Relaxed structures from a DFT study of interstitial H in amorphous Ga-Zn oxide (Ga:Zn = 1:2)

They can include metastable forms and reference structures, such as a clean host or a free molecule. Learned potentials proposed many of the starting structures, and made any amorphous part.

A periodic cell (Ga24HO84Zn48, charge -1), relaxed in HSE06:
157
Lattice="12.67 0 0 0 12.67 0 0 0 12.67" pbc="T T T"
O 8.745 9.846 0.029
Ga 0.595 9.059 0.106
O 6.64 11.412 0.054
O 6.772 7.782 0.249
Zn 3.452 10.579 0.271
O 11.899 10.223 0.651
Zn 7.177 6.042 0.9
O 12.013 0.821 1.003
Zn 8.862 3.727 0.986
Zn 10.268 9.182 1.026
Zn 6.972 9.696 0.973
O 3.819 12.388 0.968
Ga 10.177 0.637 1.178
Zn 5.714 12.597 1.165
Zn 1.04 5.961 1.281
Ga 10.358 6.153 1.295
O 1.276 7.918 1.459
Zn 4.387 5.613 1.588
O 9.034 1.984 1.671
Zn 12.219 11.669 1.913
O 8.779 5.483 2.033
O 2.702 10.289 2.075
O 2.658 5.303 2.16
O 11.941 5.657 2.194
O 5.978 6.096 2.539
O 10.29 12.026 2.498
O 6.278 0.994 2.581
O 10.371 7.917 2.591
O 6.192 9.701 2.671
Zn 2.841 12.041 2.786
Ga 2.217 8.756 2.85
Ga 7.832 1.779 3.069
H 12.044 2.116 3.192
Zn 5.715 7.928 3.24
Zn 12.026 3.956 3.397
Zn 12.118 7.442 3.442
O 0.661 11.929 3.438
Zn 7.478 5.18 3.483
O 3.709 8.015 3.67
Ga 2.702 4.532 3.774
Zn 5.061 1.727 3.854
O 7.241 3.306 3.882
O 0.741 8.875 3.988
O 3.911 3.236 4.118
Zn 9.198 8.05 4.059
O 3.569 0.396 4.185
Zn 12.651 1.003 4.253
O 1.058 3.928 4.307
Ga 9.956 11.977 4.304
O 8.692 0.875 4.409
Zn 6.882 10.213 4.357
O 10.492 3.836 4.526
O 7.36 8.155 4.609
Ga 0.219 10.542 4.649
O 11.074 10.471 4.806
O 8.591 10.894 5.002
O 12.057 6.358 5.084
Zn 2.694 2.141 5.195
Zn 10.135 2.153 5.223
O 8.2 5.609 5.302
O 2.852 5.664 5.271
Ga 3.635 7.365 5.379
O 11.025 0.441 5.47
Zn 10.23 5.405 5.531
O 1.123 1.31 5.725
Zn 0.881 5.253 5.718
O 5.334 6.665 5.699
Zn 4.427 12.198 5.689
O 5.729 1.194 5.795
Zn 7.597 3.743 5.77
O 5.71 10.788 5.784
O 9.92 8.115 5.878
Ga 7.118 6.984 6.043
Zn 7.644 0.819 6.076
Ga 9.623 9.904 6.196
O 1.136 10.985 6.176
Zn 4.55 4.949 6.409
Zn 11.668 7.552 6.543
O 8.802 2.497 6.707
O 2.718 8.14 6.712
Ga 1.523 0.002 6.912
O 6.068 3.823 6.933
O 3.397 2.9 6.953
Ga 5.06 2.186 7.194
Zn 11.23 12.472 7.328
O 3.327 12.582 7.278
O 10.681 5.806 7.432
Zn 1.731 9.62 7.388
O 8.045 9.601 7.43
Ga 6.618 10.801 7.356
O 10.584 10.644 7.608
O 7.626 12.359 7.607
O 0.942 5.138 7.687
O 7.48 6.753 7.832
O 0.064 8.485 7.803
O 3.711 5.617 8.015
Zn 2.15 6.844 8.001
O 0.249 0.16 8.24
Ga 9.693 2.641 8.335
O 11.466 3.107 8.338
Zn 2.56 3.975 8.291
Ga 11.93 4.866 8.434
Zn 9.322 6.592 8.492
Ga 11.541 9.515 8.727
O 10.057 0.851 8.767
O 5.812 1.952 8.839
Zn 6.775 3.688 8.814
O 5.492 10.662 8.767
Zn 3.826 11.69 8.934
O 2.37 10.313 9.122
Ga 8.637 9.466 9.155
Ga 8.498 12.624 9.186
O 10.14 8.329 9.271
O 8.614 3.586 9.442
Zn 12.21 1.454 9.489
Ga 6.801 6.735 9.58
Ga 4.076 5.786 9.832
O 5.915 5 9.936
O 2.478 7.094 9.954
O 5.121 7.387 10.006
O 11.847 5.647 10.098
O 8.906 11.029 10.07
O 2.996 4.254 10.164
O 7.346 8.666 10.163
Zn 5.561 9.49 10.218
O 8.511 6.376 10.336
O 11.991 10.285 10.251
Zn 1.069 11.186 10.271
Ga 5.72 1.047 10.445
O 4.191 0.019 10.542
Zn 2.75 8.94 10.528
O 7.45 0.401 10.626
Zn 1.002 6.351 10.878
Zn 10.991 7.337 10.882
O 12.379 2.594 11.045
Zn 8.78 4.626 11.092
O 0.149 12.658 11.071
Zn 11.854 4.306 11.641
O 0.017 7.815 11.614
Zn 11.274 11.462 11.566
Zn 2.179 3.661 11.734
Zn 5.643 4.026 11.74
O 4.364 9.286 11.743
Zn 8.356 8.041 11.778
Ga 8.22 11.561 11.815
O 5.23 2.164 11.851
O 1.817 10.095 11.888
Zn 5.05 7.486 12.048
Zn 3.596 0.991 12.161
Ga 0.36 1.361 12.255
O 0.932 5.015 12.29
O 9.775 12.475 12.268
O 4.572 5.631 12.374
O 7.406 4.403 12.525
O 2.037 1.996 12.594
O 10.234 4.641 12.575
O 10.068 7.425 12.623

A periodic cell (Ga24HO84Zn48, charge -1), relaxed in r2SCAN:
157
Lattice="12.67 0 0 0 12.67 0 0 0 12.67" pbc="T T T"
Ga 0.513 9.078 0.046
Zn 3.403 10.672 0.1
O 6.663 11.653 0.108
O 8.643 9.974 0.157
O 6.667 7.939 0.46
O 11.863 10.298 0.601
Zn 5.765 0.563 0.741
O 3.98 12.367 0.847
Zn 6.963 6.064 0.913
Zn 6.829 9.953 1.046
O 11.991 0.967 1.079
Zn 8.848 3.826 1.078
Zn 10.223 9.328 1.058
Ga 10.146 0.71 1.192
Zn 0.967 5.99 1.213
Ga 10.256 6.28 1.282
O 1.207 7.921 1.427
O 8.985 2.048 1.685
O 2.52 4.676 1.681
Zn 4.236 5.47 1.884
O 3.041 10.061 1.923
Zn 12.191 11.766 1.893
O 8.693 5.608 2.064
O 11.886 5.835 2.161
O 6.191 1.105 2.52
H 1.73 1.815 2.501
O 10.27 12.07 2.499
O 5.857 6.13 2.628
O 10.351 8.03 2.58
Zn 4.328 11.301 2.598
Ga 2.212 8.762 2.795
O 5.918 9.963 2.753
Ga 2.222 3.308 2.905
Ga 7.752 1.839 3.081
Zn 5.623 8.014 3.218
O 0.744 11.664 3.289
Zn 12.11 7.574 3.398
Zn 7.404 5.267 3.517
Zn 11.934 4.544 3.637
O 3.646 7.872 3.616
Zn 1.926 0.408 3.723
Zn 4.913 1.602 3.872
O 7.21 3.39 3.894
O 3.808 12.551 3.949
O 3.69 3.049 3.986
Zn 9.161 8.109 4.021
O 0.789 8.858 4.004
O 1 3.917 4.195
Ga 9.969 12.025 4.324
O 8.613 0.9 4.397
Zn 6.892 10.248 4.408
O 10.436 3.826 4.509
O 7.307 8.202 4.524
Ga 0.221 10.545 4.648
O 11.077 10.451 4.796
O 12.129 6.299 4.986
O 8.605 10.879 4.981
Zn 10.182 2.13 5.242
O 1.454 1.213 5.409
O 2.97 5.577 5.429
O 8.112 5.643 5.35
Ga 3.597 7.313 5.37
Zn 2.39 2.867 5.495
O 10.891 0.422 5.572
Zn 10.041 5.304 5.624
Zn 1.104 5.407 5.594
Zn 4.414 12.15 5.743
O 5.635 1.2 5.805
Zn 7.469 3.742 5.786
O 5.338 6.791 5.806
O 9.889 8.091 5.84
O 5.701 10.742 5.836
Zn 7.604 0.874 6.072
Ga 7.115 7.091 6.079
Ga 9.667 9.907 6.173
O 1.151 11.042 6.165
Zn 4.569 5.064 6.513
Zn 11.655 7.491 6.465
O 8.759 2.558 6.698
O 2.703 8.155 6.703
Ga 1.56 0.099 6.837
O 5.947 3.786 6.963
Ga 4.901 2.132 7.231
O 3.233 2.896 7.208
Zn 1.694 9.629 7.345
Zn 11.245 12.466 7.337
O 3.371 12.641 7.298
O 10.673 5.825 7.379
O 8.046 9.591 7.44
Ga 6.635 10.81 7.387
O 10.582 10.642 7.613
O 7.61 12.395 7.598
O 0.976 5.14 7.689
O 0.037 8.463 7.729
O 7.479 6.773 7.876
Zn 2.184 6.843 7.995
O 0.286 0.299 8.163
O 3.737 5.619 8.164
Ga 9.66 2.659 8.33
O 11.438 3.129 8.269
Ga 11.944 4.877 8.378
Zn 9.333 6.582 8.496
Zn 2.553 4.044 8.563
Ga 11.548 9.486 8.71
O 10.067 0.873 8.78
Zn 6.717 3.664 8.827
O 5.513 10.687 8.813
O 5.701 1.963 8.876
Zn 3.813 11.665 8.915
O 2.344 10.328 9.083
Ga 8.641 9.468 9.177
Ga 8.512 12.635 9.173
O 10.133 8.331 9.251
Zn 12.159 1.493 9.466
O 8.56 3.567 9.462
Ga 6.85 6.707 9.657
O 5.951 4.97 10.035
O 11.77 5.668 10.041
Ga 4.112 5.819 9.955
O 2.453 7.116 9.976
O 5.174 7.367 10.136
O 8.9 11.044 10.092
O 7.372 8.665 10.236
Zn 5.556 9.443 10.203
O 11.992 10.378 10.174
Zn 1.07 11.258 10.216
O 8.578 6.352 10.348
Ga 5.688 1.002 10.439
O 3.108 4.297 10.433
O 4.125 0.024 10.524
Zn 2.711 8.958 10.494
O 7.446 0.446 10.597
Zn 0.892 6.414 10.796
Zn 10.823 7.296 10.889
O 0.182 0.037 11.09
O 12.085 2.567 11.062
Zn 8.723 4.597 11.123
Zn 11.283 11.512 11.532
Zn 11.758 4.337 11.595
O 12.55 7.851 11.56
O 4.331 9.308 11.687
Zn 5.616 3.993 11.822
O 1.756 10.108 11.835
Ga 8.225 11.647 11.835
Zn 8.23 8.189 11.946
O 5.301 2.043 11.99
Zn 3.407 0.928 12.093
Ga 0.278 1.46 12.25
Zn 2.337 3.927 12.152
O 0.799 5.087 12.217
Zn 4.969 7.543 12.198
O 9.805 12.542 12.258
O 1.985 2.079 12.522
O 7.372 4.422 12.585
O 10.186 4.75 12.614
O 4.684 5.662 12.634
O 9.96 7.56 12.632

A periodic cell (Ga24HO84Zn48, charge -1), relaxed in HSE06:
157
Lattice="12.67 0 0 0 12.67 0 0 0 12.67" pbc="T T T"
Ga 0.518 9.072 0.058
O 8.654 9.968 0.15
Zn 3.407 10.645 0.108
O 6.687 11.652 0.119
O 6.681 7.931 0.446
O 11.868 10.289 0.61
Zn 5.78 0.561 0.737
O 4 12.348 0.832
Zn 6.959 6.056 0.919
Zn 6.846 9.946 1.046
O 11.985 0.966 1.073
Zn 8.852 3.822 1.065
Zn 10.228 9.312 1.054
Ga 10.143 0.712 1.195
Zn 0.979 5.979 1.229
Ga 10.258 6.269 1.277
O 1.215 7.918 1.429
O 8.988 2.048 1.69
O 2.514 4.7 1.73
Zn 4.242 5.467 1.881
O 3.037 10.06 1.932
Zn 12.184 11.771 1.899
O 8.698 5.6 2.054
O 11.883 5.827 2.159
O 6.192 1.129 2.511
H 1.716 1.843 2.485
O 10.27 12.082 2.504
O 5.862 6.133 2.633
O 10.344 8.024 2.582
Zn 4.333 11.296 2.593
O 5.929 9.96 2.75
Ga 2.208 8.763 2.8
Ga 2.22 3.325 2.929
Ga 7.753 1.842 3.082
Zn 5.621 8.013 3.235
O 0.741 11.654 3.288
Zn 12.102 7.566 3.396
Zn 7.417 5.267 3.512
Zn 11.936 4.537 3.639
O 3.643 7.895 3.632
Zn 1.925 0.396 3.723
Zn 4.911 1.594 3.869
O 7.222 3.393 3.891
O 3.811 12.548 3.945
O 3.679 3.033 4.002
Zn 9.168 8.135 4.035
O 0.781 8.857 3.995
O 0.993 3.905 4.222
Ga 9.967 12.022 4.324
O 8.6 0.896 4.396
Zn 6.886 10.246 4.418
O 10.442 3.829 4.519
O 7.308 8.205 4.53
Ga 0.214 10.54 4.643
O 11.074 10.454 4.796
O 12.122 6.301 4.989
O 8.612 10.868 4.968
Zn 10.164 2.129 5.238
O 8.117 5.652 5.349
O 1.438 1.187 5.408
O 2.962 5.601 5.432
Ga 3.592 7.328 5.377
Zn 2.383 2.824 5.505
O 10.876 0.422 5.567
Zn 10.051 5.316 5.622
Zn 1.1 5.397 5.599
Zn 4.408 12.157 5.746
O 5.631 1.208 5.811
Zn 7.479 3.752 5.78
O 5.335 6.809 5.804
O 9.892 8.107 5.848
O 5.707 10.758 5.841
Zn 7.599 0.871 6.077
Ga 7.112 7.091 6.072
Ga 9.666 9.918 6.179
O 1.126 11.027 6.167
Zn 4.569 5.082 6.497
Zn 11.652 7.494 6.47
O 8.754 2.559 6.701
O 2.703 8.16 6.714
Ga 1.542 0.077 6.835
O 5.953 3.806 6.953
Ga 4.924 2.166 7.224
O 3.24 2.88 7.208
Zn 11.232 12.478 7.335
O 3.34 12.603 7.288
O 10.672 5.83 7.386
Zn 1.684 9.629 7.354
O 8.048 9.608 7.447
Ga 6.631 10.814 7.394
O 10.576 10.649 7.614
O 7.605 12.395 7.605
O 0.969 5.14 7.692
O 0.021 8.476 7.734
O 7.474 6.789 7.867
Zn 2.2 6.838 7.998
O 0.272 0.313 8.15
O 3.743 5.613 8.158
Ga 9.655 2.662 8.329
O 11.426 3.141 8.28
Ga 11.94 4.883 8.38
Zn 2.555 4.045 8.544
Zn 9.327 6.604 8.49
Ga 11.536 9.497 8.709
O 10.052 0.882 8.782
Zn 6.722 3.672 8.824
O 5.503 10.677 8.805
O 5.713 1.973 8.866
Zn 3.806 11.66 8.912
O 2.336 10.324 9.094
Ga 8.636 9.475 9.179
Ga 8.504 12.639 9.177
O 10.128 8.342 9.257
Zn 12.158 1.499 9.464
O 8.562 3.571 9.456
Ga 6.849 6.709 9.645
Ga 4.116 5.812 9.944
O 5.95 4.974 10.029
O 11.778 5.668 10.042
O 2.461 7.106 9.977
O 5.177 7.358 10.128
O 8.886 11.05 10.092
O 7.374 8.664 10.229
Zn 5.561 9.435 10.194
O 11.975 10.376 10.177
Zn 1.058 11.231 10.242
O 8.567 6.357 10.338
Ga 5.688 1.015 10.427
O 3.109 4.296 10.415
O 4.125 0.048 10.501
Zn 2.711 8.952 10.494
O 7.438 0.444 10.594
Zn 0.896 6.416 10.803
Zn 10.843 7.306 10.887
O 0.178 0.031 11.094
O 12.129 2.574 11.061
Zn 8.72 4.607 11.117
Zn 11.287 11.511 11.549
Zn 11.767 4.338 11.596
O 12.565 7.86 11.558
O 4.33 9.296 11.676
Zn 5.626 3.996 11.823
O 1.756 10.096 11.845
Ga 8.232 11.644 11.836
Zn 8.238 8.187 11.938
O 5.307 2.042 11.983
Zn 3.427 0.922 12.097
Zn 2.298 3.889 12.097
O 0.809 5.089 12.223
Zn 4.99 7.537 12.184
Ga 0.282 1.446 12.251
O 9.802 12.543 12.266
O 1.988 2.059 12.525
O 7.38 4.419 12.579
O 10.192 4.744 12.607
O 4.705 5.658 12.644
O 9.97 7.547 12.629

A periodic cell (Ga24HO84Zn48, charge -1), relaxed in r2SCAN:
157
Lattice="12.67 0 0 0 12.67 0 0 0 12.67" pbc="T T T"
O 1.974 1.959 0
O 10.044 7.467 0.017
Ga 0.555 9.141 0.035
Zn 3.452 10.667 0.112
O 6.738 11.632 0.144
O 6.754 7.848 0.394
O 11.855 10.32 0.55
Zn 5.864 0.595 0.675
O 4.095 12.359 0.808
Zn 9.502 3.803 0.853
Zn 7.252 6.016 0.863
O 11.908 0.865 1.044
Zn 10.207 9.403 1.002
Zn 6.907 9.866 0.963
Ga 10.027 0.605 1.165
Zn 1.017 6.095 1.254
O 1.31 8.046 1.374
Zn 4.407 5.658 1.505
O 8.95 2.022 1.553
H 11.658 2.542 1.561
O 11.459 3.495 1.589
Ga 10.355 6.594 1.615
Zn 12.135 11.713 1.895
O 8.938 5.498 1.991
O 3.031 10.212 1.986
O 2.667 5.438 2.148
O 11.986 6.059 2.321
O 6.197 1.173 2.466
O 6.003 6.122 2.499
Zn 4.519 11.317 2.513
O 10.2 11.961 2.467
O 10.341 8.211 2.651
O 6.003 9.926 2.674
Ga 2.276 8.818 2.789
Ga 7.783 1.895 2.99
Zn 5.697 7.963 3.19
Zn 11.99 4.206 3.312
O 0.648 11.552 3.302
Zn 7.564 5.228 3.422
Zn 12.184 7.565 3.591
Ga 2.719 4.595 3.732
O 3.75 8.045 3.688
Zn 4.932 1.696 3.798
Zn 2.069 12.602 3.825
O 7.249 3.401 3.88
O 3.934 12.554 3.897
O 3.655 3.071 4.047
Zn 9.188 8.313 4.126
O 0.878 8.825 4.055
O 8.615 0.894 4.312
O 1.028 4.007 4.338
Ga 9.918 11.989 4.306
Zn 6.847 10.22 4.395
O 7.3 8.191 4.526
O 10.624 3.79 4.596
Ga 0.156 10.448 4.69
O 11.019 10.372 4.808
O 8.576 10.827 4.961
Zn 10.205 2.099 5.212
O 12.009 6.393 5.161
O 1.366 0.962 5.294
O 8.208 5.644 5.29
O 2.91 5.659 5.291
Zn 2.221 2.602 5.356
Ga 3.64 7.407 5.395
O 10.835 0.356 5.575
Zn 10.202 5.345 5.569
O 5.635 1.219 5.741
Zn 4.465 12.186 5.736
Zn 7.548 3.783 5.766
Zn 0.898 5.387 5.758
O 5.356 6.78 5.811
O 5.669 10.71 5.819
Zn 7.606 0.897 5.998
O 9.797 8.109 5.96
Ga 7.18 7.046 6.059
O 1.121 10.942 6.18
Ga 9.614 9.936 6.252
Zn 4.62 5.141 6.601
O 8.77 2.524 6.661
Zn 11.535 7.517 6.652
O 2.706 8.089 6.776
Ga 1.525 12.667 6.835
O 5.973 3.807 6.902
O 3.188 2.885 7.028
Ga 4.893 2.198 7.125
O 3.334 12.58 7.251
Zn 1.676 9.567 7.391
O 8.012 9.595 7.448
Ga 6.604 10.811 7.37
Zn 11.216 12.486 7.37
O 10.635 5.775 7.47
O 7.598 12.388 7.514
O 0.934 5.154 7.722
O 10.587 10.642 7.651
O 0.029 8.442 7.832
O 7.479 6.695 7.868
O 0.281 0.311 8.145
Zn 2.178 6.827 8.117
O 3.704 5.577 8.201
Ga 9.663 2.647 8.297
O 11.457 3.099 8.346
Zn 2.522 3.974 8.433
Ga 11.919 4.864 8.476
Zn 9.297 6.478 8.608
O 10.04 0.864 8.77
O 5.659 1.957 8.784
Zn 6.73 3.626 8.779
Ga 11.518 9.476 8.768
O 5.486 10.698 8.796
Zn 3.777 11.654 8.902
O 2.33 10.299 9.103
Ga 8.48 12.618 9.101
Ga 8.605 9.416 9.178
O 10.114 8.298 9.311
O 8.563 3.609 9.376
Zn 12.256 1.56 9.488
Ga 6.79 6.605 9.628
O 5.887 4.883 9.986
O 5.133 7.318 10.046
O 8.883 11.028 10.019
O 11.789 5.645 10.132
Ga 4.039 5.705 10.081
O 2.445 7.059 10.078
Zn 5.51 9.368 10.106
O 7.33 8.617 10.199
O 12.001 10.373 10.204
Zn 1.065 11.273 10.225
O 2.889 4.191 10.305
Ga 5.644 1.001 10.351
O 8.492 6.288 10.435
O 4.064 0.062 10.48
O 7.385 0.391 10.513
Zn 2.682 8.931 10.537
Zn 0.895 6.33 10.921
Zn 10.93 7.288 10.937
O 0.09 0.086 10.997
O 12.491 2.736 11.079
Zn 8.941 4.472 11.15
O 12.644 7.917 11.521
Zn 11.227 11.513 11.48
Zn 1.775 3.632 11.721
O 4.347 9.288 11.672
Ga 8.193 11.596 11.736
Zn 5.802 3.94 11.792
Zn 11.463 4.273 11.784
Zn 8.306 8.027 11.829
O 1.788 10.203 11.836
O 5.346 2.022 11.928
Zn 3.456 0.947 12.12
Zn 5.085 7.54 12.091
O 9.754 12.501 12.2
Ga 0.281 1.375 12.283
O 4.583 5.642 12.279
O 0.652 5.064 12.371
O 7.502 4.386 12.584
O 8.664 9.874 12.658

A periodic cell (Ga24HO84Zn48, charge -1), relaxed in HSE06:
157
Lattice="12.67 0 0 0 12.67 0 0 0 12.67" pbc="T T T"
O 1.983 1.958 0
O 10.037 7.464 0.021
Ga 0.556 9.134 0.039
Zn 3.458 10.645 0.108
O 6.753 11.637 0.146
O 6.758 7.843 0.388
O 11.866 10.317 0.557
Zn 5.867 0.591 0.677
O 4.101 12.343 0.799
Zn 9.497 3.796 0.865
Zn 7.249 6.009 0.869
O 11.918 0.869 1.034
Zn 10.217 9.395 0.991
Zn 6.912 9.871 0.964
Ga 10.041 0.612 1.17
Zn 1.004 6.085 1.266
O 1.306 8.039 1.372
Zn 4.399 5.634 1.506
O 8.956 2.011 1.573
H 11.676 2.533 1.567
O 11.463 3.479 1.604
Ga 10.337 6.607 1.63
Zn 12.148 11.722 1.897
O 8.933 5.499 1.992
O 3.048 10.177 1.973
O 2.662 5.421 2.154
O 11.966 6.066 2.324
O 6.19 1.19 2.461
O 5.997 6.109 2.494
Zn 4.501 11.309 2.512
O 10.224 11.979 2.475
O 10.324 8.225 2.654
O 6.002 9.921 2.671
Ga 2.274 8.804 2.783
Ga 7.781 1.875 3
Zn 5.691 7.953 3.19
Zn 11.975 4.2 3.323
O 0.678 11.542 3.287
Zn 7.564 5.216 3.422
Zn 12.16 7.574 3.596
Ga 2.704 4.583 3.733
O 3.741 8.034 3.689
Zn 4.92 1.687 3.797
Zn 2.059 12.639 3.827
O 7.27 3.387 3.886
O 3.927 12.546 3.897
O 3.632 3.058 4.036
O 0.877 8.825 4.041
Zn 9.174 8.459 4.133
O 8.587 0.85 4.319
O 1.021 4.005 4.346
Ga 9.928 11.973 4.305
Zn 6.822 10.206 4.403
O 7.282 8.181 4.525
O 10.624 3.79 4.62
Ga 0.188 10.453 4.682
O 11.059 10.391 4.833
O 8.627 10.703 4.867
Zn 10.177 2.098 5.214
O 12.011 6.401 5.164
O 1.359 0.969 5.303
O 8.196 5.637 5.294
O 2.905 5.651 5.283
Zn 2.21 2.611 5.369
Ga 3.631 7.395 5.391
O 10.809 0.355 5.574
Zn 10.198 5.362 5.567
O 5.622 1.227 5.748
Zn 4.461 12.193 5.737
Zn 7.539 3.787 5.769
Zn 0.892 5.389 5.757
O 5.344 6.776 5.813
O 5.688 10.738 5.828
Zn 7.588 0.912 6.013
Ga 7.168 7.038 6.042
O 9.812 8.126 5.953
O 1.151 10.945 6.169
Ga 9.637 9.938 6.272
Zn 4.615 5.139 6.6
O 8.759 2.523 6.666
Zn 11.537 7.522 6.653
O 2.696 8.078 6.766
Ga 1.528 12.667 6.835
O 5.963 3.803 6.904
O 3.182 2.879 7.039
Ga 4.883 2.2 7.133
O 3.33 12.584 7.252
Zn 1.679 9.565 7.39
Ga 6.61 10.816 7.381
Zn 11.211 12.501 7.368
O 10.635 5.783 7.472
O 8.03 9.623 7.452
O 7.611 12.383 7.515
O 0.926 5.153 7.723
O 10.591 10.655 7.665
O 0.02 8.467 7.83
O 7.473 6.72 7.854
O 0.279 0.329 8.128
Zn 2.189 6.821 8.118
O 3.705 5.571 8.201
Ga 9.657 2.648 8.299
O 11.443 3.109 8.352
Zn 2.514 3.98 8.437
Ga 11.912 4.87 8.474
Zn 9.291 6.513 8.589
O 10.03 0.871 8.769
O 5.656 1.948 8.781
Zn 6.719 3.617 8.78
Ga 11.517 9.486 8.778
O 5.482 10.691 8.786
Zn 3.777 11.656 8.902
O 2.332 10.3 9.103
Ga 8.479 12.621 9.106
Ga 8.609 9.428 9.182
O 10.114 8.312 9.316
O 8.552 3.595 9.372
Zn 12.262 1.565 9.484
Ga 6.792 6.6 9.613
O 5.887 4.885 9.98
O 5.143 7.309 10.038
O 8.876 11.036 10.024
O 11.794 5.649 10.125
Ga 4.044 5.701 10.075
O 2.45 7.055 10.076
Zn 5.521 9.361 10.096
O 7.336 8.622 10.189
O 11.994 10.38 10.21
Zn 1.064 11.253 10.245
O 2.898 4.193 10.306
Ga 5.643 1.002 10.351
O 8.487 6.294 10.416
O 4.062 0.074 10.472
O 7.38 0.388 10.509
Zn 2.688 8.928 10.532
Zn 0.892 6.339 10.922
Zn 10.93 7.277 10.944
O 0.103 0.088 11
O 12.514 2.733 11.073
Zn 8.924 4.476 11.138
O 12.639 7.921 11.521
Zn 11.245 11.526 11.499
Zn 1.788 3.635 11.726
O 4.351 9.28 11.653
Ga 8.203 11.601 11.742
Zn 5.8 3.943 11.792
Zn 11.483 4.27 11.78
Zn 8.301 8.039 11.827
O 1.788 10.186 11.84
O 5.35 2.019 11.925
Zn 3.471 0.948 12.127
Zn 5.1 7.534 12.076
O 9.758 12.503 12.213
Ga 0.296 1.378 12.278
O 4.59 5.64 12.285
O 0.668 5.069 12.368
O 7.499 4.385 12.579
O 8.669 9.88 12.661
